Relaxed structures: R3c BiAlO3(11-20) on Fm-3m KBr(110)

3 cells of BiAlO3(11-20) on 4 of KBr(110), with [1-102] along [1-10]; the film is strained by −0.1% and −1.1% in the plane and +0.3% along its normal. The learned potential PET-MAD placed the film on the substrate, for up to three pairs of terminations. DFT then relaxed up to 6 Å on each side of the interface, with the rest of the substrate held and the rest of the film rigid, and the same atoms of each slab alone.

The interface (42 Al, 42 Bi, 32 Br, 32 K and 126 O atoms), relaxed in r2SCAN+rVV10:
274
Lattice="9.2563 0 0 0 13.0904 0 0 0 50.4" pbc="T T F"
Br 2.326 6.542 6.829
Br 6.954 6.542 6.829
Br 2.326 13.087 6.829
Br 6.954 13.087 6.829
K 2.308 3.267 6.892
K 6.936 3.267 6.892
K 2.308 9.812 6.892
K 6.936 9.812 6.892
K 0.005 0 9.064
K 4.634 0 9.064
Br 4.626 3.275 9.1
Br 9.254 3.275 9.1
K 0.005 6.546 9.064
K 4.634 6.546 9.064
Br 4.626 9.82 9.1
Br 9.254 9.82 9.1
Br 2.314 0 11.426
Br 6.942 0 11.426
K 2.314 3.273 11.426
K 6.942 3.273 11.426
Br 2.314 6.545 11.426
Br 6.942 6.545 11.426
K 2.314 9.818 11.426
K 6.942 9.818 11.426
K 0 0 13.74
K 4.628 0 13.74
Br 0 3.273 13.74
Br 4.628 3.273 13.74
K 0 6.545 13.74
K 4.628 6.545 13.74
Br 0 9.818 13.74
Br 4.628 9.818 13.74
Br 2.314 0 16.054
Br 6.942 0 16.054
K 2.314 3.273 16.054
K 6.942 3.273 16.054
Br 2.314 6.545 16.054
Br 6.942 6.545 16.054
K 2.314 9.818 16.054
K 6.942 9.818 16.054
K 0 0 18.368
K 4.628 0 18.368
Br 0 3.273 18.368
Br 4.628 3.273 18.368
K 0 6.545 18.368
K 4.628 6.545 18.368
Br 0 9.818 18.368
Br 4.628 9.818 18.368
K 6.949 3.283 20.544
Br 2.277 6.489 20.574
Br 6.838 6.54 20.575
Br 2.337 0.113 20.737
Br 7.09 0.054 20.743
K 2.322 3.314 20.689
K 2.231 9.758 20.668
K 6.966 9.815 20.909
K 8.927 5.973 22.888
Br 4.378 10.317 22.904
K 4.828 0.609 22.956
K 4.447 6.719 22.963
Br 0.125 9.131 23.038
K 0.324 12.246 23.195
Br 6.304 3.845 23.592
Br 2.251 4.119 23.839
O 8.209 6.726 25.227
O 6.554 10.372 25.234
O 8.005 12.936 25.171
O 2.062 11.399 25.312
O 5.232 0.66 25.437
O 3.621 6.633 25.392
O 0.292 2.064 25.485
Bi 4.182 11.092 25.734
Bi 7.349 1.733 25.957
Al 7.482 11.565 26.128
Bi 1.012 6.551 26.167
O 3.12 9.194 26.182
O 9.184 4.621 26.259
Bi 4.293 4.816 26.295
Bi 7.414 8.704 26.349
Bi 0.985 0.247 26.464
O 2.708 2.158 26.534
Al 1.186 3.315 26.473
Al 7.573 5.599 26.525
Al 1.479 10.111 26.517
O 8.997 10.698 26.52
O 5.896 6.446 26.557
Al 4.248 7.808 26.587
Al 4.227 1.278 26.698
O 2.257 4.776 27.347
O 0.9 8.557 27.498
O 5.397 8.93 27.469
O 6.979 4.275 27.639
O 3.819 12.911 27.643
O 8.274 0.56 27.651
O 5.293 2.103 27.847
O 8.437 6.575 27.847
O 6.719 11.353 27.789
O 3.644 6.982 28.031
O 2.016 10.879 28.049
O 0.644 2.677 28.097
O 4.533 4.66 28.684
O 1.428 0.313 28.842
O 7.689 9.056 28.757
Al 5.943 3.391 28.993
Al 2.845 5.643 29.046
Al 5.944 9.951 28.971
Bi 8.741 4.451 29.07
Bi 5.717 6.601 29.149
Al 9.076 7.791 29.061
Bi 2.608 8.891 29.108
Bi 8.783 11.021 29.065
Al 2.845 12.137 29.07
Bi 5.709 13.068 29.11
Al 9.003 1.335 29.151
Bi 2.61 2.273 29.192
O 4.497 11.082 29.326
O 7.586 2.492 29.438
O 1.411 6.781 29.381
O 0.623 9.169 30.203
O 3.706 0.363 30.266
O 2.311 4.364 30.304
O 6.73 4.808 30.268
O 5.421 8.726 30.321
O 8.471 0.045 30.384
O 6.93 10.957 30.435
O 3.877 6.509 30.525
O 0.775 2.178 30.563
O 5.215 2.606 30.577
O 8.322 6.993 30.601
O 2.173 11.317 30.635
O 6.058 0.274 31.551
O 9.143 4.638 31.551
O 2.972 9.001 31.551
Bi 1.053 0.096 31.778
Al 4.4 1.274 31.776
Bi 7.223 2.28 31.775
Al 1.315 3.455 31.776
Bi 4.138 4.46 31.778
Al 7.485 5.637 31.776
Bi 1.052 6.643 31.775
Al 4.4 7.819 31.776
Bi 7.224 8.823 31.778
Al 1.315 10.001 31.776
Bi 4.138 11.007 31.775
Al 7.486 12.182 31.776
O 2.973 2.457 32.002
O 6.058 6.821 32.002
O 9.143 11.184 32.002
O 3.834 0.025 33.049
O 8.332 0.391 32.963
O 6.92 4.389 33.049
O 2.161 4.754 32.963
O 0.749 8.752 33.049
O 5.246 9.118 32.963
O 5.376 2.207 33.188
O 8.462 6.57 33.188
O 2.291 10.934 33.188
O 0.619 2.571 33.273
O 3.704 6.934 33.273
O 6.79 11.298 33.273
O 1.429 0.274 34.235
O 4.515 4.638 34.235
O 7.6 9.001 34.235
Bi 5.681 0.096 34.463
Al 9.028 1.274 34.46
Bi 2.595 2.28 34.459
Al 5.943 3.455 34.46
Bi 8.767 4.46 34.463
Al 2.857 5.637 34.46
Bi 5.681 6.643 34.459
Al 9.028 7.819 34.46
Bi 2.596 8.823 34.463
Al 5.943 10.001 34.46
Bi 8.766 11.007 34.459
Al 2.857 12.182 34.46
O 7.601 2.457 34.687
O 1.43 6.821 34.687
O 4.515 11.184 34.687
O 3.704 0.391 35.647
O 6.789 4.754 35.647
O 0.618 9.118 35.647
O 8.462 0.025 35.733
O 2.291 4.389 35.733
O 5.377 8.752 35.733
O 0.748 2.207 35.872
O 3.834 6.57 35.872
O 6.919 10.934 35.872
O 5.247 2.571 35.957
O 8.333 6.934 35.957
O 2.162 11.298 35.957
O 6.058 0.274 36.92
O 9.143 4.638 36.92
O 2.972 9.001 36.92
Bi 1.053 0.096 37.147
Al 4.4 1.274 37.144
Bi 7.223 2.28 37.143
Al 1.315 3.455 37.145
Bi 4.138 4.46 37.147
Al 7.485 5.637 37.144
Bi 1.052 6.643 37.143
Al 4.4 7.819 37.145
Bi 7.224 8.823 37.147
Al 1.315 10.001 37.144
Bi 4.138 11.007 37.143
Al 7.486 12.182 37.145
O 2.973 2.457 37.371
O 6.058 6.821 37.371
O 9.143 11.184 37.371
O 8.332 0.391 38.331
O 2.161 4.754 38.331
O 5.246 9.118 38.331
O 6.933 4.342 38.378
O 0.762 8.706 38.378
O 3.848 13.069 38.378
O 5.376 2.181 38.592
O 8.462 6.544 38.592
O 2.291 10.908 38.592
O 0.612 2.576 38.673
O 3.697 6.94 38.673
O 6.782 11.303 38.673
O 1.408 0.226 39.581
O 4.493 4.589 39.581
O 7.579 8.953 39.581
Bi 5.685 0.093 39.796
Al 9.035 1.252 39.849
Bi 2.592 2.295 39.815
Bi 8.77 4.456 39.796
Al 2.864 5.615 39.849
Bi 5.677 6.659 39.815
Bi 2.599 8.82 39.796
Al 5.949 9.979 39.849
Bi 8.763 11.022 39.815
Al 5.925 3.427 39.868
Al 9.011 7.791 39.868
Al 2.84 12.154 39.868
O 7.627 2.478 40.134
O 1.456 6.842 40.134
O 4.542 11.205 40.134
O 3.67 0.406 40.886
O 6.755 4.769 40.886
O 0.584 9.133 40.886
O 2.216 4.338 40.956
O 5.302 8.702 40.956
O 8.387 13.065 40.956
O 0.788 2.12 41.363
O 3.873 6.484 41.363
O 6.959 10.847 41.363
O 5.303 2.485 41.492
O 8.389 6.849 41.492
O 2.218 11.212 41.492
Al 4.226 1.167 42.411
Al 1.415 3.603 42.39
O 8.944 4.312 42.388
Al 7.311 5.531 42.411
Al 4.5 7.967 42.39
O 2.773 8.676 42.388
Al 1.14 9.894 42.411
Al 7.586 12.33 42.39
O 5.859 13.039 42.388
Bi 7.405 2.559 42.596
Bi 1.235 6.922 42.596
Bi 4.32 11.286 42.596
Bi 1.049 0.093 42.735
O 3.011 2.501 42.737
Bi 4.134 4.456 42.735
O 6.097 6.865 42.737
Bi 7.22 8.82 42.735
O 9.182 11.228 42.737
O 6.569 4.315 43.538
O 0.398 8.678 43.538
O 3.483 13.042 43.538
O 8.317 0.426 43.575
O 2.146 4.789 43.575
O 5.232 9.153 43.575

The strained slab of R3c BiAlO3(11-20) alone (42 Al, 42 Bi and 126 O atoms), relaxed in r2SCAN+rVV10:
210
Lattice="9.2563 0 0 0 13.0904 0 0 0 32" pbc="T T F"
O 6.425 10.363 6.808
O 8.092 12.925 6.81
O 8.223 6.81 6.893
O 2.15 11.342 6.952
O 0.354 2.107 7.073
O 3.5 6.48 7.077
O 5.374 0.588 7.222
Bi 7.269 1.707 7.554
Al 7.448 11.513 7.646
Bi 1.044 6.584 7.728
Bi 4.16 11.1 7.679
Bi 0.828 0.167 7.81
O 9.248 4.656 7.832
O 3.079 9.106 7.786
O 2.834 2.366 8.047
Bi 4.288 4.748 8.005
Bi 7.332 8.676 7.96
O 8.981 10.633 8.018
Al 1.191 3.295 8.148
Al 1.468 10.074 8.121
Al 7.599 5.644 8.158
O 5.87 6.489 8.17
Al 4.213 7.733 8.173
Al 4.232 1.328 8.312
O 2.259 4.79 9.004
O 5.315 8.943 9.105
O 8.223 0.63 9.229
O 7.004 4.282 9.22
O 0.872 8.554 9.152
O 3.763 12.989 9.273
O 6.744 11.343 9.363
O 5.329 2.131 9.461
O 8.372 6.573 9.527
O 2.071 10.872 9.622
O 0.655 2.679 9.733
O 3.642 6.986 9.683
O 4.553 4.669 10.28
O 7.653 9.057 10.386
O 1.397 0.31 10.49
Al 5.971 3.404 10.613
Al 5.928 9.953 10.584
Bi 5.709 0 10.727
Al 9.007 1.331 10.735
Bi 8.747 4.479 10.703
Al 2.826 5.652 10.675
Al 9.059 7.805 10.68
Bi 2.599 8.886 10.719
Bi 8.744 11.034 10.664
Al 2.798 12.167 10.684
Bi 2.588 2.242 10.823
Bi 5.712 6.642 10.761
O 4.501 11.114 10.892
O 1.391 6.779 11.017
O 7.598 2.51 11.063
O 0.604 9.185 11.821
O 3.711 0.364 11.891
O 2.317 4.36 11.922
O 6.734 4.822 11.869
O 5.402 8.747 11.946
O 8.453 0.042 11.98
O 6.927 10.978 12.03
O 0.771 2.183 12.189
O 5.219 2.615 12.188
O 3.872 6.506 12.151
O 8.315 7.01 12.236
O 2.176 11.317 12.244
O 6.053 0.284 13.166
O 9.139 4.648 13.166
O 2.968 9.011 13.166
Bi 1.048 0.106 13.393
Al 4.396 1.284 13.39
Bi 7.219 2.289 13.389
Al 1.31 3.465 13.39
Bi 4.134 4.47 13.393
Al 7.481 5.647 13.39
Bi 1.048 6.653 13.389
Al 4.396 7.829 13.39
Bi 7.219 8.833 13.393
Al 1.31 10.011 13.39
Bi 4.133 11.016 13.389
Al 7.481 12.192 13.39
O 2.968 2.467 13.617
O 6.053 6.83 13.617
O 9.139 11.194 13.617
O 8.327 0.4 14.577
O 2.156 4.764 14.577
O 5.242 9.127 14.577
O 3.83 0.035 14.663
O 6.915 4.398 14.663
O 0.744 8.762 14.663
O 5.372 2.216 14.802
O 8.457 6.58 14.802
O 2.286 10.943 14.802
O 0.615 2.581 14.887
O 3.7 6.944 14.887
O 6.785 11.308 14.887
O 1.425 0.284 15.85
O 4.511 4.648 15.85
O 7.596 9.011 15.85
Bi 5.677 0.106 16.077
Al 9.024 1.284 16.074
Bi 2.591 2.289 16.074
Al 5.938 3.465 16.075
Bi 8.762 4.47 16.077
Al 2.853 5.647 16.074
Bi 5.676 6.653 16.074
Al 9.024 7.829 16.075
Bi 2.591 8.833 16.077
Al 5.938 10.011 16.074
Bi 8.761 11.016 16.074
Al 2.853 12.192 16.075
O 7.596 2.467 16.301
O 1.425 6.83 16.301
O 4.511 11.194 16.301
O 8.458 0.035 17.348
O 3.699 0.4 17.262
O 2.287 4.398 17.348
O 6.785 4.764 17.262
O 5.372 8.762 17.348
O 0.614 9.127 17.262
O 0.744 2.216 17.487
O 3.829 6.58 17.487
O 6.915 10.943 17.487
O 5.243 2.581 17.571
O 8.328 6.944 17.571
O 2.157 11.308 17.571
O 6.053 0.284 18.534
O 9.139 4.648 18.534
O 2.968 9.011 18.534
Bi 1.048 0.106 18.761
Al 4.396 1.284 18.758
Bi 7.219 2.289 18.758
Al 1.31 3.465 18.759
Bi 4.134 4.47 18.761
Al 7.481 5.647 18.758
Bi 1.048 6.653 18.758
Al 4.396 7.829 18.759
Bi 7.219 8.833 18.761
Al 1.31 10.011 18.758
Bi 4.133 11.016 18.758
Al 7.481 12.192 18.759
O 2.968 2.467 18.985
O 6.053 6.83 18.985
O 9.139 11.194 18.985
O 8.327 0.4 19.946
O 2.156 4.764 19.946
O 5.242 9.127 19.946
O 6.929 4.352 19.993
O 0.758 8.716 19.993
O 3.843 13.079 19.993
O 5.372 2.191 20.206
O 8.457 6.554 20.206
O 2.286 10.918 20.206
O 0.607 2.586 20.287
O 3.692 6.949 20.287
O 6.778 11.313 20.287
O 1.403 0.236 21.195
O 4.489 4.599 21.195
O 7.574 8.963 21.195
Bi 5.68 0.102 21.41
Bi 2.587 2.305 21.429
Bi 8.766 4.466 21.41
Bi 5.673 6.668 21.429
Bi 2.595 8.829 21.41
Bi 8.758 11.032 21.429
Al 9.03 1.262 21.464
Al 5.921 3.437 21.482
Al 2.859 5.625 21.464
Al 9.006 7.8 21.482
Al 5.945 9.989 21.464
Al 2.835 12.164 21.482
O 7.623 2.488 21.748
O 1.452 6.851 21.748
O 4.537 11.215 21.748
O 3.665 0.416 22.5
O 6.75 4.779 22.5
O 0.58 9.143 22.5
O 2.212 4.348 22.57
O 5.297 8.711 22.57
O 8.383 13.075 22.57
O 0.783 2.13 22.977
O 3.869 6.494 22.977
O 6.954 10.857 22.977
O 5.299 2.495 23.106
O 8.384 6.859 23.106
O 2.213 11.222 23.106
Al 4.221 1.177 24.026
Al 1.41 3.613 24.004
O 8.94 4.322 24.002
Al 7.307 5.541 24.026
Al 4.496 7.977 24.004
O 2.769 8.686 24.002
Al 1.136 9.904 24.026
Al 7.581 12.34 24.004
O 5.854 13.049 24.002
Bi 7.401 2.568 24.211
Bi 1.23 6.932 24.211
Bi 4.316 11.295 24.211
Bi 1.044 0.103 24.35
Bi 4.13 4.466 24.35
Bi 7.215 8.829 24.35
O 3.007 2.511 24.351
O 6.092 6.875 24.351
O 9.178 11.238 24.351
O 8.313 0.436 25.19
O 6.564 4.325 25.152
O 2.142 4.799 25.19
O 0.393 8.688 25.152
O 5.227 9.163 25.19
O 3.479 13.052 25.152
